Relaxed structures from a DFT study of a Se vacancy near the interface of amorphous HfO2 on monolayer WSe2

They can include metastable forms and reference structures, such as a clean host or a free molecule. Learned potentials proposed many of the starting structures, and made any amorphous part.

A periodic cell (H8Hf50O104Se31W16), relaxed in r2SCAN+rVV10:
209
Lattice="13.1978 0 0 0 11.4296 0 0 0 20.1295" pbc="T T T"
Se 5.25 0.624 1.404
Se 8.582 0.579 1.524
Se 6.891 3.455 1.495
Se 5.227 6.325 1.547
Se 8.579 6.349 1.544
Se 6.956 9.226 1.536
Se 1.955 0.572 1.593
Se 11.881 0.596 1.609
Se 3.605 3.425 1.563
Se 0.32 3.455 1.588
Se 10.261 3.453 1.554
Se 1.962 6.328 1.61
Se 11.892 6.316 1.594
Se 0.318 9.174 1.611
Se 3.568 9.238 1.579
Se 10.25 9.189 1.592
W 5.272 2.404 3.139
W 6.823 11.167 3.133
W 1.982 2.479 3.245
W 8.556 2.498 3.161
W 3.615 5.338 3.231
W 6.908 5.364 3.173
W 10.218 5.361 3.22
W 5.263 8.28 3.169
W 8.573 8.254 3.224
W 3.723 11.156 3.183
W 11.869 2.502 3.263
W 0.319 5.356 3.265
W 1.978 8.243 3.273
W 11.872 8.215 3.271
W 0.325 11.069 3.292
W 10.207 11.086 3.257
Se 6.898 3.398 4.796
Se 5.274 6.351 4.814
Se 6.867 9.281 4.836
Se 2.071 0.592 4.91
Se 8.455 0.632 4.856
Se 11.853 0.609 4.945
Se 0.329 3.449 4.923
Se 3.676 3.365 4.871
Se 10.172 3.453 4.878
Se 1.981 6.306 4.911
Se 8.538 6.313 4.856
Se 11.85 6.297 4.928
Se 10.202 9.181 4.928
Se 3.691 9.268 4.88
Se 0.326 9.164 4.955
H 5.803 6.738 7.043
H 2.823 5.734 7.193
O 5.483 3.469 7.281
H 8.51 7.056 7.311
H 0.401 0.39 7.52
O 3.546 6.125 7.703
O 0.163 10.892 7.694
O 0.978 2.115 7.763
O 11.017 2.526 7.829
O 6.135 6.37 7.875
O 8.429 7.743 7.989
Hf 5.998 1.787 8.158
O 2.857 9.415 8.182
O 4.064 0.999 8.258
O 8.001 1.396 8.478
O 13.137 5.077 8.485
O 1.071 7.707 8.544
Hf 12.728 3.2 8.618
Hf 5.013 4.762 8.721
O 11.967 8.674 8.908
O 6.063 11.177 8.949
O 10.716 6.418 9.035
Hf 2.43 1.921 9.074
O 3.2 3.827 9.133
Hf 3.015 7.561 9.126
Hf 0.68 9.691 9.102
Hf 10.041 8.284 9.305
O 5.034 8.559 9.344
Hf 4.106 10.514 9.275
Hf 9.97 2.044 9.362
Hf 6.859 7.51 9.472
O 8.805 3.771 9.611
Hf 12.77 6.724 9.562
O 5.825 2.948 9.741
O 9.906 11.237 9.719
O 8.141 9.219 9.849
O 2.127 11.425 9.78
Hf 7.846 11.247 9.887
O 0.875 2.95 10.232
O 6.511 5.521 10.161
O 4.088 6.065 10.222
O 11.788 1.358 10.284
O 11.335 3.666 10.325
Hf 9.955 5.211 10.605
O 1.652 6.272 10.607
O 2.277 9.065 10.617
O 8.818 7.047 10.723
O 13.089 10.602 10.921
Hf 7.35 3.34 11.034
Hf 2.387 4.395 10.996
O 8.412 1.467 11.106
O 3.205 2.119 11.111
O 13.14 8.051 11.2
O 10.514 8.996 11.216
O 4.293 10.79 11.347
O 11.605 6.088 11.404
Hf 11.196 11.122 11.352
O 6.411 7.862 11.576
O 7.08 10.517 11.683
Hf 12.667 2.671 11.813
Hf 1.738 11.026 11.822
Hf 5.255 6.083 11.893
O 8.898 4.354 12.129
Hf 1.735 7.769 12.136
Hf 8.466 8.759 12.068
O 6.308 1.928 12.299
Hf 4.404 1.314 12.43
O 0.904 4.263 12.385
O 3.792 4.685 12.385
O 3.837 7.823 12.446
O 6.38 4.472 12.502
Hf 5.29 9.386 12.591
O 0.786 1.267 12.653
O 11.282 1.256 12.745
Hf 11.713 7.676 12.662
O 9.385 10.679 12.876
Hf 7.656 0.535 13.127
O 1.384 9.529 13.159
O 2.972 0.183 13.363
O 11.81 3.728 13.351
O 9.755 8.06 13.502
O 0.454 7.136 13.62
O 5.619 11.311 13.615
O 7.158 8.949 13.7
O 11.918 9.555 13.663
O 8.573 2.265 13.8
Hf 7.864 4.239 13.939
O 3.7 2.495 13.992
Hf 0.064 5.071 14.141
O 7.997 6.24 14.09
O 5.236 6.316 14.057
O 11.462 6.212 14.159
Hf 10.552 2.417 14.251
Hf 4.271 4.379 14.438
Hf 1.887 1.543 14.468
O 2.666 5.622 14.577
O 4.801 9.014 14.614
O 0.712 3.148 14.842
Hf 10.235 10.05 14.786
O 6.237 3.887 15.061
O 9.624 4.274 15.142
Hf 6.648 7.545 15.081
Hf 0.345 9.413 15.053
O 7.722 11.354 15.109
Hf 9.768 6.505 15.158
O 10.239 0.666 15.295
Hf 3.499 7.31 15.255
O 1.221 11.254 15.44
Hf 5.639 10.741 15.551
O 2.068 8.616 15.783
O 10.168 8.36 15.937
O 11.938 10.313 16.035
O 11.519 2.608 16.102
O 13.166 5.2 16.164
O 7.955 6.838 16.435
O 5.196 7.115 16.401
O 2.298 2.088 16.482
O 4.223 4.002 16.533
O 6.079 1.142 16.629
O 6.694 9.341 16.566
O 12.896 8.02 16.831
O 4.017 11.078 16.793
Hf 8.318 0.785 16.932
O 8.138 2.87 16.86
Hf 0.253 3.228 16.903
Hf 11.411 0.586 17.138
Hf 6.2 3.393 17.057
O 10.215 5.851 17.101
O 2.952 6.589 17.068
O 9.62 10.61 17.155
Hf 10.106 3.735 17.26
Hf 1.955 0.149 17.406
O 0.095 1.194 17.601
Hf 1.691 8.013 17.836
Hf 10.822 8.914 17.793
Hf 12.384 6.132 17.914
O 9.974 1.694 17.99
O 6.458 5.133 18.037
Hf 3.219 3.119 18.093
O 11.909 4.106 18.171
Hf 4.743 6.472 18.219
Hf 8.176 6.428 18.318
O 1.4 9.957 18.323
Hf 5.091 0.5 18.414
O 1.424 3.771 18.383
O 7.315 0.049 18.526
Hf 7.096 9.422 18.522
O 5.235 2.581 18.646
O 8.882 8.365 18.591
O 11.736 10.559 18.712
O 3.123 1.126 18.786
O 9.012 4.57 18.924
O 0.818 6.619 18.886
O 11.297 7.429 18.947
O 6.468 7.491 18.896
O 3.615 8.078 18.924
H 12.675 10.44 18.947
O 3.626 4.978 19.14
H 4.128 8.912 19.127
O 5.265 10.065 19.11
H 2.704 5.296 19.235
H 8.48 3.975 19.47

A periodic cell (H8Hf50O104Se31W16, charge +2), relaxed in r2SCAN+rVV10:
209
Lattice="13.1978 0 0 0 11.4296 0 0 0 20.1295" pbc="T T T"
Se 5.287 0.624 1.398
Se 8.607 0.568 1.538
Se 6.908 3.447 1.512
Se 6.973 9.211 1.546
Se 1.992 0.558 1.62
Se 11.891 0.596 1.61
Se 3.637 3.427 1.582
Se 10.283 3.449 1.566
Se 0.35 3.456 1.605
Se 1.988 6.304 1.615
Se 5.261 6.314 1.558
Se 8.603 6.341 1.578
Se 11.911 6.313 1.617
Se 0.347 9.174 1.632
Se 3.6 9.237 1.601
Se 10.271 9.171 1.602
W 6.838 11.15 3.139
W 5.29 2.388 3.156
W 8.574 2.497 3.175
W 6.929 5.347 3.196
W 10.249 5.344 3.242
W 5.284 8.265 3.181
W 8.592 8.264 3.245
W 3.804 11.176 3.215
W 2.006 2.464 3.258
W 11.909 2.501 3.276
W 3.652 5.346 3.251
W 0.33 5.369 3.283
W 2.001 8.183 3.281
W 11.91 8.216 3.293
W 0.305 11.09 3.309
W 10.238 11.057 3.269
Se 6.914 3.382 4.817
Se 5.303 6.341 4.84
Se 2.098 0.577 4.914
Se 8.48 0.618 4.855
Se 0.361 3.448 4.934
Se 3.705 3.359 4.886
Se 10.196 3.438 4.896
Se 2.01 6.289 4.937
Se 8.564 6.309 4.869
Se 10.224 9.171 4.949
Se 3.71 9.263 4.868
Se 6.884 9.278 4.857
Se 11.863 0.615 4.965
Se 11.872 6.292 4.956
Se 0.36 9.168 4.957
H 5.697 6.84 7.074
O 5.513 3.479 7.287
H 8.503 6.974 7.372
H 2.644 5.413 7.485
H 0.368 0.285 7.574
O 3.445 5.937 7.632
O 0.114 10.783 7.684
O 0.953 2.089 7.751
O 11.022 2.519 7.836
O 5.982 6.454 7.912
O 3.302 9.282 7.881
O 8.401 7.705 7.996
O 4.068 1.005 8.215
Hf 6.001 1.786 8.188
O 13.171 5.072 8.385
O 8.01 1.383 8.471
O 1.09 7.753 8.479
Hf 12.725 3.205 8.628
Hf 4.981 4.752 8.736
Hf 3.071 7.6 8.921
O 11.912 8.636 8.855
Hf 2.422 1.876 9.046
O 10.697 6.375 8.997
O 6.059 11.197 8.98
O 3.219 3.757 9.215
Hf 0.529 9.653 9.222
Hf 4.128 10.475 9.232
Hf 10.008 8.242 9.322
Hf 9.957 2.033 9.373
Hf 12.772 6.7 9.494
Hf 6.849 7.52 9.515
O 5.126 8.588 9.51
O 8.817 3.78 9.62
O 2.106 11.329 9.619
O 5.807 2.932 9.769
O 9.911 11.242 9.752
O 8.141 9.206 9.859
Hf 7.859 11.24 9.904
O 6.452 5.515 10.145
O 0.875 2.954 10.236
O 3.989 6.088 10.19
O 11.731 1.399 10.344
O 11.391 3.729 10.321
O 2.381 9.007 10.364
Hf 9.976 5.211 10.61
O 1.493 6.239 10.617
O 8.843 7.034 10.75
O 13.123 10.732 10.934
Hf 7.349 3.359 11.044
Hf 2.312 4.458 10.984
O 8.415 1.479 11.104
O 3.075 1.79 11.109
O 13.159 8.193 11.05
O 10.512 9.007 11.207
O 11.652 6.168 11.339
O 4.254 10.765 11.351
Hf 11.191 11.137 11.425
O 6.455 7.816 11.64
O 7.093 10.513 11.691
Hf 1.821 11.292 11.726
Hf 12.647 2.728 11.846
Hf 5.199 6.091 11.863
Hf 1.761 7.851 11.979
O 8.915 4.351 12.133
Hf 8.47 8.758 12.103
O 6.339 1.961 12.321
Hf 4.45 1.306 12.448
O 0.896 4.266 12.425
O 3.767 4.661 12.352
O 3.82 7.828 12.398
O 6.385 4.513 12.497
Hf 5.281 9.38 12.548
Hf 11.74 7.731 12.608
O 0.798 1.356 12.694
O 11.303 1.288 12.797
O 9.394 10.7 12.889
O 1.484 9.666 12.972
Hf 7.678 0.549 13.138
O 3 0.255 13.393
O 11.822 3.773 13.399
O 0.494 7.227 13.486
O 9.803 8.108 13.525
O 11.938 9.674 13.49
O 5.626 11.32 13.582
O 7.149 8.971 13.73
O 8.572 2.284 13.823
Hf 7.867 4.267 13.933
O 3.759 2.549 13.977
O 5.197 6.333 14.02
O 8.027 6.27 14.083
O 11.51 6.281 14.142
Hf 0.106 5.144 14.189
Hf 10.553 2.447 14.279
Hf 4.272 4.437 14.445
Hf 1.944 1.659 14.471
O 2.618 5.645 14.567
O 4.735 9.038 14.573
Hf 0.466 9.647 14.763
Hf 10.295 10.049 14.796
O 0.743 3.237 14.9
O 6.239 3.934 15.068
Hf 6.625 7.54 15.058
O 7.698 11.35 15.113
O 9.627 4.297 15.157
Hf 9.803 6.518 15.165
Hf 3.414 7.359 15.227
O 10.201 0.676 15.315
O 1.317 11.347 15.393
Hf 5.626 10.742 15.516
O 1.859 8.581 15.738
O 12.057 10.372 15.878
O 10.232 8.356 15.961
O 11.521 2.603 16.118
O 13.103 5.241 16.242
O 7.943 6.87 16.422
O 5.127 7.115 16.352
O 2.339 2.11 16.495
O 6.632 9.319 16.544
O 6.059 1.149 16.61
O 4.218 4.064 16.55
O 4.015 11.062 16.792
Hf 8.352 0.755 16.913
O 8.14 2.844 16.879
Hf 0.224 3.256 16.933
Hf 6.198 3.381 17.038
O 2.872 6.652 17.048
Hf 11.431 0.541 17.119
O 10.172 5.842 17.138
O 9.701 10.564 17.124
O 12.706 7.957 17.172
Hf 10.088 3.711 17.279
Hf 1.963 0.16 17.402
O 0.115 1.183 17.582
Hf 1.558 7.999 17.85
Hf 10.817 8.81 17.871
O 9.992 1.653 17.99
O 6.452 5.127 18.018
Hf 3.215 3.129 18.094
Hf 12.322 6.091 18.103
O 11.868 4.047 18.239
Hf 4.698 6.465 18.168
Hf 8.165 6.409 18.29
O 1.4 9.958 18.324
Hf 5.088 0.497 18.379
O 1.409 3.744 18.428
O 7.323 0.002 18.484
Hf 7.031 9.384 18.487
O 5.228 2.577 18.647
O 8.818 8.363 18.618
O 11.805 10.478 18.663
O 3.123 1.121 18.795
H 12.767 10.346 18.8
O 6.408 7.464 18.889
O 8.976 4.542 18.953
O 0.813 6.587 19.015
O 3.557 8.033 18.965
O 11.113 7.295 19.128
H 4.055 8.87 19.148
O 3.588 5 19.151
H 2.661 5.315 19.214
O 5.245 10.086 19.161
H 8.37 3.939 19.402

A periodic cell (H8Hf50O104Se31W16, charge -4), relaxed in r2SCAN+rVV10:
209
Lattice="13.1978 0 0 0 11.4296 0 0 0 20.1295" pbc="T T T"
Se 6.964 9.235 1.333
Se 5.266 0.647 1.392
Se 3.542 3.419 1.524
Se 10.245 3.424 1.522
Se 6.905 3.488 1.454
Se 5.186 6.33 1.539
Se 8.588 6.366 1.536
Se 1.97 0.532 1.648
Se 8.535 0.565 1.571
Se 11.865 0.564 1.646
Se 0.299 3.424 1.602
Se 1.94 6.308 1.626
Se 11.896 6.298 1.586
Se 0.312 9.18 1.588
Se 10.198 9.13 1.671
Se 3.595 9.179 1.662
W 5.225 2.484 3.08
W 8.532 2.549 3.148
W 6.888 5.362 3.142
W 6.708 10.922 3.114
W 3.568 5.28 3.224
W 10.258 5.304 3.204
W 5.466 8.306 3.18
W 8.312 8.315 3.226
W 3.812 11.139 3.228
W 1.973 2.477 3.258
W 11.828 2.496 3.267
W 0.296 5.329 3.272
W 1.894 8.216 3.285
W 11.935 8.178 3.282
W 0.309 11.033 3.314
W 10.176 11.073 3.272
Se 8.353 0.606 4.785
Se 6.866 3.421 4.769
Se 5.254 6.347 4.792
Se 8.543 6.319 4.818
Se 2.097 0.56 4.912
Se 3.664 3.339 4.886
Se 0.299 3.423 4.933
Se 10.137 3.44 4.89
Se 1.968 6.272 4.914
Se 11.836 6.269 4.932
Se 10.138 9.117 4.876
Se 3.716 9.181 4.856
Se 11.818 0.593 4.952
Se 0.315 9.159 5.01
Se 6.818 9.306 5.072
H 3.058 5.95 6.921
H 5.946 6.656 6.963
H 8.524 7.153 7.23
O 5.497 3.478 7.295
H 0.434 0.364 7.441
O 3.565 6.13 7.736
O 0.176 10.909 7.745
O 1.03 2.094 7.762
O 11.015 2.573 7.807
O 6.188 6.367 7.866
O 8.472 7.737 8.008
Hf 6.044 1.782 8.092
O 2.866 9.416 8.215
O 4.113 0.992 8.271
O 8.037 1.41 8.489
Hf 12.764 3.16 8.572
O 13.161 5.047 8.551
O 1.092 7.697 8.553
Hf 5.048 4.771 8.699
O 11.995 8.675 8.927
O 6.1 11.183 8.963
Hf 2.474 1.913 9.064
O 3.251 3.813 9.146
O 10.754 6.409 9.063
Hf 3.035 7.548 9.114
Hf 0.721 9.687 9.097
Hf 9.994 2.07 9.33
Hf 10.076 8.271 9.303
Hf 4.141 10.513 9.279
Hf 6.889 7.517 9.449
O 5.065 8.563 9.355
O 8.825 3.786 9.625
Hf 12.805 6.713 9.575
O 5.885 2.934 9.718
O 9.929 11.274 9.691
O 2.172 11.425 9.8
O 8.185 9.23 9.868
Hf 7.866 11.261 9.891
O 11.894 1.359 10.138
O 0.925 2.954 10.207
O 6.53 5.544 10.161
O 4.103 6.064 10.229
O 11.342 3.645 10.329
Hf 9.986 5.206 10.631
O 1.674 6.264 10.613
O 2.296 9.061 10.637
O 8.866 7.052 10.744
O 13.118 10.589 10.916
Hf 7.366 3.334 11.034
Hf 2.435 4.394 10.977
O 8.409 1.469 11.116
O 3.245 2.122 11.118
O 13.166 8.042 11.213
O 10.552 9.024 11.225
Hf 11.239 11.161 11.261
O 11.641 6.069 11.429
O 4.322 10.782 11.356
O 6.451 7.869 11.582
O 7.096 10.524 11.692
Hf 12.714 2.677 11.751
Hf 1.762 10.985 11.838
Hf 5.289 6.096 11.896
Hf 1.773 7.758 12.149
Hf 8.502 8.779 12.074
O 8.929 4.348 12.152
O 6.32 1.946 12.341
Hf 4.418 1.307 12.447
O 0.946 4.233 12.366
O 3.839 4.674 12.375
O 6.424 4.491 12.493
O 3.877 7.82 12.459
O 0.784 1.236 12.631
O 11.246 1.329 12.559
Hf 5.336 9.39 12.609
Hf 11.752 7.673 12.678
O 9.388 10.669 12.902
Hf 7.666 0.537 13.153
O 1.414 9.493 13.168
O 11.825 3.734 13.288
O 2.98 0.174 13.37
O 9.79 8.076 13.525
O 0.477 7.077 13.583
O 5.622 11.3 13.63
O 7.211 8.954 13.715
O 8.623 2.254 13.817
O 11.993 9.479 13.776
O 3.695 2.49 13.996
Hf 7.879 4.233 13.96
Hf 0.07 5.049 14.104
O 8.011 6.236 14.135
O 5.275 6.316 14.067
Hf 10.604 2.409 14.189
O 11.47 6.206 14.163
Hf 4.273 4.375 14.434
Hf 1.871 1.523 14.473
O 2.683 5.628 14.533
O 4.858 9.013 14.617
O 0.669 3.098 14.794
Hf 10.274 9.985 14.798
O 10.664 0.565 15.029
O 6.23 3.864 15.05
O 7.67 0.07 15.135
O 9.637 4.273 15.136
Hf 6.679 7.581 15.14
Hf 9.784 6.497 15.191
Hf 3.552 7.31 15.233
Hf 0.38 9.338 15.161
O 1.17 11.266 15.44
Hf 5.607 10.769 15.602
O 2.229 8.688 15.739
O 10.181 8.32 16.01
O 11.483 2.624 16.073
O 13.177 5.142 16.105
O 11.959 10.138 16.259
O 5.215 7.125 16.422
O 2.262 2.108 16.468
O 4.198 4.008 16.525
O 7.962 6.833 16.492
O 13.17 7.819 16.595
O 6.677 9.389 16.594
O 6.029 1.161 16.712
O 8.089 2.892 16.85
O 9.543 10.681 16.841
O 3.968 11.133 16.779
Hf 0.228 3.211 16.882
Hf 11.409 0.589 17.023
Hf 8.214 0.806 17.027
O 2.972 6.547 17.015
Hf 6.155 3.396 17.07
O 10.245 5.835 17.091
Hf 10.087 3.745 17.244
Hf 1.917 0.146 17.407
O 0.052 1.192 17.577
Hf 12.406 6.158 17.808
Hf 1.727 7.96 17.799
O 9.935 1.671 17.885
Hf 10.604 9.032 17.895
O 6.433 5.132 18.037
Hf 3.168 3.139 18.109
O 11.902 4.115 18.116
Hf 4.711 6.441 18.241
O 1.409 9.902 18.191
O 1.369 3.773 18.362
Hf 8.106 6.421 18.401
Hf 5.016 0.54 18.512
O 7.272 0.042 18.599
O 8.796 8.412 18.602
O 5.176 2.627 18.657
Hf 6.956 9.429 18.664
O 3.057 1.151 18.784
O 0.805 6.589 18.834
O 11.393 7.553 18.788
O 11.347 10.751 18.758
O 8.996 4.575 18.895
O 6.411 7.472 18.896
O 3.582 8.017 18.928
O 5.116 10.062 19.037
O 3.568 4.976 19.123
H 4.029 8.857 19.211
H 2.677 5.306 19.359
H 8.59 4.029 19.588
H 11.633 11.006 19.651

A periodic cell (H8Hf50O104Se31W16, charge +1, net moment 1 μB), relaxed in r2SCAN+rVV10:
209
Lattice="13.1978 0 0 0 11.4296 0 0 0 20.1295" pbc="T T T"
Se 5.263 0.623 1.398
Se 8.585 0.571 1.529
Se 6.891 3.451 1.498
Se 5.235 6.321 1.549
Se 6.956 9.218 1.541
Se 1.968 0.565 1.612
Se 11.875 0.598 1.603
Se 3.612 3.426 1.569
Se 0.325 3.455 1.591
Se 10.262 3.451 1.555
Se 1.965 6.313 1.603
Se 8.58 6.346 1.558
Se 11.889 6.317 1.593
Se 0.323 9.175 1.624
Se 3.576 9.241 1.599
Se 10.249 9.18 1.593
W 5.272 2.397 3.143
W 6.821 11.156 3.136
W 1.983 2.475 3.249
W 8.556 2.496 3.164
W 3.623 5.342 3.236
W 6.908 5.354 3.181
W 10.225 5.354 3.225
W 5.266 8.27 3.178
W 8.573 8.258 3.234
W 3.766 11.174 3.209
W 11.878 2.5 3.265
W 0.313 5.364 3.266
W 1.978 8.201 3.277
W 11.877 8.213 3.277
W 0.296 11.086 3.3
W 10.216 11.072 3.26
Se 6.898 3.389 4.803
Se 5.279 6.341 4.825
Se 6.868 9.278 4.849
Se 2.073 0.587 4.912
Se 8.459 0.624 4.853
Se 3.681 3.363 4.876
Se 10.174 3.447 4.883
Se 0.332 3.452 4.924
Se 1.984 6.289 4.924
Se 8.541 6.308 4.859
Se 11.85 6.293 4.937
Se 0.331 9.164 4.949
Se 10.204 9.176 4.937
Se 3.689 9.261 4.879
Se 11.844 0.615 4.957
H 5.75 6.784 7.064
O 5.489 3.472 7.271
H 8.517 7.021 7.338
H 2.748 5.639 7.351
H 0.404 0.388 7.532
O 3.522 6.108 7.691
O 0.168 10.881 7.666
O 0.972 2.115 7.753
O 11.019 2.526 7.82
O 6.106 6.389 7.871
O 8.429 7.731 7.988
O 4.058 1.002 8.246
Hf 5.994 1.791 8.167
O 2.867 9.412 8.164
O 7.998 1.397 8.469
O 13.142 5.081 8.462
O 1.071 7.711 8.536
Hf 12.726 3.206 8.62
Hf 5.012 4.766 8.72
O 11.966 8.675 8.9
O 6.059 11.182 8.948
O 10.717 6.418 9.029
Hf 2.426 1.923 9.07
O 3.196 3.831 9.122
Hf 3.017 7.566 9.126
Hf 0.674 9.69 9.099
Hf 10.041 8.284 9.308
O 5.03 8.561 9.345
Hf 4.101 10.517 9.27
Hf 9.97 2.046 9.36
Hf 6.857 7.514 9.476
O 8.807 3.773 9.606
Hf 12.771 6.724 9.557
O 5.818 2.957 9.741
O 9.906 11.24 9.715
O 8.141 9.22 9.841
O 2.122 11.425 9.767
Hf 7.846 11.248 9.883
O 0.874 2.955 10.228
O 6.512 5.525 10.15
O 4.085 6.059 10.221
O 11.784 1.364 10.284
O 11.339 3.673 10.317
Hf 9.956 5.214 10.604
O 1.65 6.273 10.599
O 2.28 9.065 10.602
O 8.821 7.05 10.724
O 13.091 10.608 10.913
Hf 7.353 3.344 11.031
Hf 2.388 4.398 10.995
O 8.413 1.47 11.098
O 3.202 2.117 11.102
O 13.141 8.056 11.191
O 10.516 8.999 11.213
O 4.283 10.794 11.342
O 11.608 6.092 11.399
Hf 11.197 11.125 11.351
O 6.411 7.864 11.573
O 7.082 10.519 11.677
Hf 12.668 2.676 11.814
Hf 1.742 11.036 11.815
Hf 5.253 6.085 11.891
O 8.902 4.352 12.126
Hf 1.733 7.774 12.13
Hf 8.467 8.762 12.067
O 6.311 1.934 12.295
Hf 4.405 1.321 12.427
O 0.906 4.268 12.384
O 3.793 4.685 12.385
O 3.836 7.824 12.436
O 6.386 4.479 12.496
O 0.788 1.273 12.65
Hf 5.286 9.389 12.581
O 11.285 1.258 12.748
Hf 11.714 7.68 12.658
O 9.386 10.683 12.872
Hf 7.658 0.539 13.121
O 1.388 9.537 13.151
O 2.973 0.19 13.36
O 11.814 3.73 13.355
O 9.757 8.066 13.502
O 0.456 7.145 13.617
O 5.619 11.316 13.604
O 7.154 8.953 13.696
O 11.919 9.562 13.655
O 8.575 2.266 13.8
Hf 7.865 4.24 13.936
O 3.701 2.499 13.991
Hf 0.069 5.077 14.144
O 8 6.243 14.085
O 5.232 6.318 14.053
O 11.465 6.217 14.157
Hf 10.554 2.418 14.252
Hf 4.268 4.384 14.438
Hf 1.888 1.548 14.465
O 2.662 5.627 14.579
O 4.795 9.018 14.605
O 0.717 3.155 14.848
Hf 10.239 10.05 14.78
Hf 0.349 9.422 15.041
O 6.237 3.891 15.059
O 9.625 4.277 15.145
Hf 6.645 7.545 15.068
O 7.721 11.353 15.104
Hf 9.77 6.508 15.154
O 10.233 0.667 15.303
Hf 3.494 7.318 15.254
O 1.224 11.257 15.438
Hf 5.639 10.743 15.536
O 2.059 8.62 15.791
O 10.169 8.363 15.937
O 11.941 10.314 16.032
O 11.522 2.608 16.106
O 13.164 5.204 16.171
O 7.951 6.845 16.427
O 5.193 7.122 16.396
O 2.302 2.086 16.485
O 4.224 4.01 16.537
O 6.078 1.146 16.619
O 6.689 9.341 16.555
O 4.02 11.075 16.79
Hf 8.324 0.784 16.924
O 8.14 2.871 16.866
Hf 0.253 3.232 16.906
O 12.888 8.021 16.852
Hf 11.413 0.585 17.14
Hf 6.2 3.39 17.05
O 10.208 5.856 17.109
O 2.95 6.598 17.073
O 9.623 10.609 17.169
Hf 10.107 3.735 17.26
Hf 1.954 0.149 17.404
O 0.099 1.194 17.605
Hf 1.686 8.016 17.843
Hf 10.828 8.912 17.791
Hf 12.381 6.136 17.922
O 9.977 1.696 17.995
O 6.46 5.13 18.036
Hf 3.221 3.115 18.088
O 11.908 4.11 18.179
Hf 4.745 6.469 18.209
Hf 8.18 6.426 18.302
O 1.402 9.96 18.338
Hf 5.092 0.494 18.396
O 1.427 3.766 18.392
O 7.313 0.046 18.517
Hf 7.098 9.418 18.499
O 5.237 2.574 18.646
O 8.881 8.363 18.599
O 11.754 10.553 18.714
O 3.125 1.121 18.791
O 9.011 4.569 18.933
O 0.816 6.622 18.904
O 6.466 7.49 18.897
H 12.703 10.425 18.907
O 11.294 7.43 18.964
O 3.614 8.066 18.951
O 3.626 4.978 19.146
H 4.134 8.902 19.135
O 5.273 10.067 19.126
H 2.701 5.293 19.209
H 8.444 3.966 19.432
